Relaxed structures: SnO on Mo0.75W0.25Se2

In the stack, the two sheets are strained by up to about 3% to share a cell.

The stack (Mo18O32Se48Sn32W6), relaxed in r2SCAN+rVV10:
136
Lattice="13.3923 0 0 2.6888 16.9475 0 0 0 23.4991" pbc="T T F"
Se 3.272 1.885 6.999
Se 6.619 1.886 7.001
Se 9.967 1.885 7.003
Se 13.314 1.886 6.997
Se 1.483 4.713 6.997
Se 4.838 4.708 7.002
Se 8.18 4.713 7.003
Se 11.532 4.709 7.004
Se 3.05 7.536 6.994
Se 6.401 7.533 7.004
Se 9.746 7.535 7.001
Se 13.096 7.533 7.003
Se 4.614 10.36 6.998
Se 7.964 10.359 7.004
Se 11.309 10.36 7.002
Se 14.659 10.359 7
Se 2.83 13.186 6.998
Se 6.182 13.182 6.999
Se 9.527 13.185 7.004
Se 12.876 13.183 7.001
Se 4.395 16.01 6.997
Se 7.743 16.008 7.003
Se 11.091 16.009 7.003
Se 14.438 16.008 7.002
Mo 0.007 0.001 8.659
Mo 6.704 0.001 8.666
Mo 1.568 2.818 8.655
Mo 4.925 2.816 8.663
Mo 8.264 2.818 8.665
Mo 11.622 2.815 8.664
Mo 3.138 5.649 8.653
W 6.484 5.643 8.666
Mo 9.833 5.649 8.664
W 13.181 5.642 8.663
Mo 1.358 8.467 8.659
Mo 4.696 8.465 8.657
Mo 8.054 8.467 8.666
Mo 11.392 8.465 8.663
W 2.919 11.294 8.654
Mo 6.263 11.297 8.663
W 9.615 11.294 8.664
Mo 12.961 11.297 8.664
Mo 4.488 14.115 8.653
Mo 7.823 14.115 8.666
Mo 11.183 14.115 8.664
Mo 14.52 14.115 8.663
W 6.046 16.94 8.656
W 12.742 16.94 8.663
Se 3.265 1.883 10.316
Se 6.618 1.888 10.333
Se 9.968 1.882 10.326
Se 13.321 1.889 10.324
Se 1.49 4.714 10.313
Se 4.831 4.709 10.327
Se 8.18 4.714 10.328
Se 11.532 4.706 10.329
Se 3.049 7.535 10.311
Se 6.398 7.535 10.33
Se 9.747 7.535 10.329
Se 13.098 7.534 10.328
Se 4.607 10.358 10.317
Se 7.964 10.362 10.329
Se 11.31 10.357 10.327
Se 14.666 10.363 10.321
Se 2.836 13.187 10.312
Se 6.174 13.182 10.33
Se 9.527 13.187 10.327
Se 12.876 13.18 10.332
Se 4.394 16.008 10.308
Se 7.74 16.011 10.331
Se 11.092 16.009 10.326
Se 14.44 16.009 10.328
Sn 7.005 0.171 14.135
Sn 12.193 1.227 14.139
Sn 4.001 2.291 14.141
Sn 9.184 3.347 14.136
Sn 0.978 4.405 14.145
Sn 6.175 5.466 14.136
Sn 11.361 6.525 14.136
Sn 3.162 7.585 14.148
Sn 8.349 8.644 14.135
Sn 13.537 9.701 14.139
Sn 5.345 10.765 14.141
Sn 10.528 11.821 14.136
Sn 2.322 12.879 14.145
Sn 7.52 13.94 14.136
Sn 12.706 14.999 14.136
Sn 4.506 16.059 14.148
O 2.906 0.701 15.275
O 8.093 1.759 15.273
O 13.286 2.816 15.276
O 5.085 3.878 15.275
O 10.274 4.937 15.273
O 2.069 5.995 15.276
O 7.262 7.055 15.274
O 12.452 8.114 15.275
O 4.251 9.175 15.275
O 9.438 10.232 15.273
O 14.63 11.29 15.277
O 6.43 12.352 15.275
O 11.618 13.411 15.273
O 3.413 14.468 15.276
O 8.607 15.529 15.275
O 13.796 16.588 15.275
O 0.309 0.172 15.36
O 5.501 1.228 15.358
O 10.69 2.289 15.358
O 2.489 3.348 15.358
O 7.679 4.408 15.356
O 12.866 5.466 15.36
O 4.667 6.523 15.36
O 9.856 7.585 15.356
O 1.653 8.645 15.36
O 6.845 9.702 15.358
O 12.034 10.762 15.358
O 3.834 11.822 15.358
O 9.023 12.881 15.356
O 14.211 13.94 15.36
O 6.012 14.997 15.36
O 11.201 16.059 15.356
Sn 9.599 0.699 16.494
Sn 1.401 1.76 16.496
Sn 6.589 2.818 16.496
Sn 11.781 3.875 16.496
Sn 3.577 4.935 16.496
Sn 8.769 5.997 16.495
Sn 13.954 7.055 16.497
Sn 5.758 8.112 16.495
Sn 10.944 9.173 16.494
Sn 2.746 10.233 16.496
Sn 7.934 11.292 16.496
Sn 13.125 12.349 16.496
Sn 4.921 13.409 16.496
Sn 10.113 14.471 16.495
Sn 15.298 15.529 16.497
Sn 7.103 16.586 16.495
